Relaxed structures from a DFT study of interstitial Zr in Si (Fd-3m)

They can include metastable forms, forms that only their symmetry keeps from distorting, and reference structures, such as a clean host or a free molecule. Many lattices were held, and may come from another functional. Learned potentials proposed many of the starting structures, and made any amorphous part.

A supercell with the defect (216 Si and 1 Zr atoms), relaxed in HSE06:
217
Lattice="16.3327 0 0 0 0 16.3327 0 -16.3327 0" pbc="T T T"
Si 6.124 -15.652 0.681
Si 0.71 -15.637 0.696
Si 3.412 -12.923 0.681
Si 8.808 -12.892 0.672
Si 14.291 -12.926 0.693
Si 0.68 -10.208 0.682
Si 6.11 -10.192 0.68
Si 11.569 -10.207 0.681
Si 3.4 -7.483 0.679
Si 8.84 -7.495 0.68
Si 14.293 -7.489 0.677
Si 0.688 -4.772 0.667
Si 6.126 -4.762 0.681
Si 11.558 -4.79 0.692
Si 14.412 -2.158 0.68
Si 3.405 -2.044 0.677
Si 8.85 -2.037 0.686
Si 11.429 -15.494 0.818
Si 4.767 -14.29 2.044
Si 15.654 -14.293 2.038
Si 2.042 -11.568 2.041
Si 12.929 -11.56 2.045
Si 7.46 -11.544 2.048
Si 10.206 -8.85 2.043
Si 4.755 -8.837 2.045
Si 15.652 -8.847 2.042
Si 2.041 -6.125 2.041
Si 7.486 -6.124 2.041
Si 12.929 -6.139 2.045
Si 4.763 -3.403 2.042
Si 10.215 -3.401 2.034
Si 2.056 -0.679 2.047
Si 7.479 -0.68 2.041
Si 15.697 -3.451 2.106
Si 12.887 -0.63 2.064
Si 10.098 -14.183 2.152
Si 3.412 -15.652 3.411
Si 8.809 -15.663 3.441
Si 14.29 -15.64 3.4
Si 0.681 -12.932 3.399
Si 6.119 -12.926 3.406
Si 11.578 -12.891 3.441
Si 3.4 -10.207 3.403
Si 8.843 -10.202 3.406
Si 14.291 -10.207 3.405
Si 0.679 -7.487 3.401
Si 6.124 -7.482 3.403
Si 11.569 -7.495 3.409
Si 3.402 -4.763 3.4
Si 8.853 -4.762 3.396
Si 14.271 -4.784 3.423
Si 0.696 -2.022 3.421
Si 6.125 -2.042 3.403
Si 11.564 -2.037 3.398
Si 2.041 -14.291 4.764
Si 7.462 -14.284 4.787
Si 12.929 -14.289 4.771
Si 4.759 -11.566 4.767
Si 15.654 -11.571 4.762
Si 10.201 -11.544 4.789
Si 12.931 -8.851 4.768
Si 2.041 -8.847 4.763
Si 7.483 -8.842 4.767
Si 4.763 -6.124 4.763
Si 10.209 -6.124 4.763
Si 15.653 -6.133 4.772
Si 2.047 -3.404 4.769
Si 7.489 -3.404 4.76
Si 12.925 -3.395 4.767
Si 4.769 -0.682 4.768
Si 10.208 -0.68 4.77
Si 15.645 -0.673 4.767
Si 6.111 -15.652 6.138
Si 11.569 -15.651 6.125
Si 0.679 -15.65 6.124
Si 3.399 -12.93 6.127
Si 8.843 -12.926 6.13
Si 14.291 -12.928 6.125
Si 0.68 -10.21 6.123
Si 6.123 -10.207 6.126
Si 11.569 -10.192 6.14
Si 3.403 -7.487 6.123
Si 8.847 -7.482 6.126
Si 14.289 -7.492 6.126
Si 0.68 -4.764 6.124
Si 6.127 -4.763 6.123
Si 11.568 -4.762 6.123
Si 3.406 -2.04 6.125
Si 8.846 -2.042 6.124
Si 14.291 -2.04 6.124
Si 4.755 -14.288 7.494
Si 10.206 -14.29 7.482
Si 15.651 -14.29 7.486
Si 2.04 -11.57 7.487
Si 7.482 -11.566 7.49
Si 12.931 -11.565 7.481
Si 15.652 -8.851 7.484
Si 4.762 -8.846 7.487
Si 10.204 -8.837 7.495
Si 2.042 -6.126 7.483
Si 7.486 -6.124 7.487
Si 12.929 -6.129 7.478
Si 4.766 -3.402 7.483
Si 10.208 -3.403 7.486
Si 15.652 -3.404 7.481
Si 2.045 -0.68 7.479
Si 7.482 -0.682 7.481
Si 12.93 -0.681 7.482
Si 3.4 -15.655 8.849
Si 8.839 -15.652 8.837
Si 14.293 -15.655 8.844
Si 0.678 -12.932 8.847
Si 6.123 -12.93 8.85
Si 11.569 -12.923 8.837
Si 3.403 -10.21 8.847
Si 8.847 -10.206 8.849
Si 14.289 -10.21 8.844
Si 0.682 -7.491 8.843
Si 6.127 -7.487 8.846
Si 11.571 -7.482 8.85
Si 3.407 -4.766 8.842
Si 8.849 -4.763 8.848
Si 14.293 -4.776 8.832
Si 0.691 -2.045 8.833
Si 6.125 -2.04 8.843
Si 11.572 -2.044 8.844
Si 2.042 -14.292 10.208
Si 7.486 -14.291 10.208
Si 12.928 -14.286 10.193
Si 4.762 -11.57 10.209
Si 10.208 -11.568 10.208
Si 15.652 -11.566 10.204
Si 2.042 -8.85 10.207
Si 12.929 -8.854 10.203
Si 7.486 -8.847 10.209
Si 4.766 -6.126 10.207
Si 10.208 -6.125 10.209
Si 15.653 -6.132 10.202
Si 2.048 -3.403 10.201
Si 7.481 -3.404 10.202
Si 12.936 -3.416 10.191
Si 4.771 -0.68 10.205
Si 10.203 -0.679 10.193
Si 15.665 -0.688 10.191
Si 11.553 -15.637 11.54
Si 14.322 -2.073 11.531
Si 0.689 -15.668 11.56
Si 6.126 -15.649 11.571
Si 3.402 -12.932 11.571
Si 8.85 -12.932 11.568
Si 14.271 -12.916 11.556
Si 0.68 -10.21 11.57
Si 6.126 -10.21 11.569
Si 11.567 -10.208 11.57
Si 3.407 -7.491 11.568
Si 8.848 -7.487 11.571
Si 14.294 -7.501 11.557
Si 0.692 -4.775 11.557
Si 6.126 -4.764 11.57
Si 11.583 -4.772 11.562
Si 3.417 -2.045 11.558
Si 8.829 -2.022 11.553
Si 12.938 -0.694 12.789
Si 4.764 -14.29 12.931
Si 10.212 -14.293 12.927
Si 15.696 -14.236 12.887
Si 2.046 -11.566 12.93
Si 7.488 -11.571 12.929
Si 12.924 -11.564 12.935
Si 4.765 -8.851 12.931
Si 15.653 -8.852 12.929
Si 10.207 -8.847 12.931
Si 2.048 -6.132 12.93
Si 7.478 -6.133 12.929
Si 12.937 -6.143 12.916
Si 4.769 -3.404 12.93
Si 10.144 -3.45 12.886
Si 15.67 -3.419 12.912
Si 2.059 -0.688 12.917
Si 7.483 -0.673 12.937
Si 14.397 -15.644 14.186
Si 11.57 -2.155 14.174
Si 3.406 -15.655 14.29
Si 8.849 -15.639 14.292
Si 0.694 -12.915 14.311
Si 6.125 -12.928 14.291
Si 11.557 -12.927 14.291
Si 3.406 -10.21 14.293
Si 8.845 -10.207 14.291
Si 14.29 -10.208 14.292
Si 0.693 -7.501 14.289
Si 6.124 -7.492 14.293
Si 11.573 -7.489 14.289
Si 3.417 -4.776 14.289
Si 8.827 -4.783 14.311
Si 14.325 -4.804 14.257
Si 0.719 -2.073 14.26
Si 6.126 -2.04 14.292
Si 15.667 -6.143 15.645
Si 12.946 -3.543 15.637
Si 2.058 -3.416 15.646
Si 15.795 -0.695 15.645
Si 2.056 -14.286 15.654
Si 7.479 -14.289 15.653
Si 12.884 -14.251 15.698
Si 4.768 -11.565 15.651
Si 10.205 -11.561 15.653
Si 15.647 -11.564 15.658
Si 2.047 -8.854 15.653
Si 7.482 -8.851 15.651
Si 12.931 -8.85 15.652
Si 4.771 -6.13 15.654
Si 10.205 -6.139 15.654
Si 7.483 -3.396 15.657
Si 4.767 -0.681 15.652
Zr 12.926 -0.67 15.665
Si 10.185 -0.63 15.695
